Relaxed crystal structures

MnNiSi2 (P21), relaxed in r2SCAN+rVV10:
{"group": "P2_1", "cell": {"a": 4.48, "b": 4.439, "c": 4.502, "beta": 90.18}, "sites": [["Mn", "2a", 0.1357, 0, 0.3959], ["Ni", "2a", 0.3606, 0.2847, 0.9004], ["Si", "2a", 0.1543, 0.8027, 0.9071], ["Si", "2a", 0.3547, 0.4869, 0.4106]]}

Gd2Ni3Si (P63/mmc), relaxed in r2SCAN+rVV10:
{"group": "P6_3/mmc", "cell": {"a": 5.192, "c": 7.947}, "sites": [["Gd", "4f", "1/3", "2/3", 0.0587], ["Ni", "6h", 0.8365, 0.673, 0.25], ["Si", "2a", 0, 0, 0]]}

Gd2Ni3Si (R-3m), relaxed in r2SCAN+rVV10:
{"group": "R-3m", "cell": {"a": 5.19, "c": 11.883}, "sites": [["Gd", "6c", 0, 0, 0.3775], ["Ni", "9d", 0.5, 0, 0.5], ["Si", "3a", 0, 0, 0]]}

CeNiSi2 (Cmcm), relaxed in r2SCAN+rVV10:
{"group": "Cmcm", "cell": {"a": 4.104, "b": 16.267, "c": 4.037}, "sites": [["Ce", "4c", 0, 0.1066, 0.25], ["Ni", "4c", 0, 0.3187, 0.25], ["Si", "4c", 0, 0.4597, 0.25], ["Si", "4c", 0, 0.7505, 0.25]]}
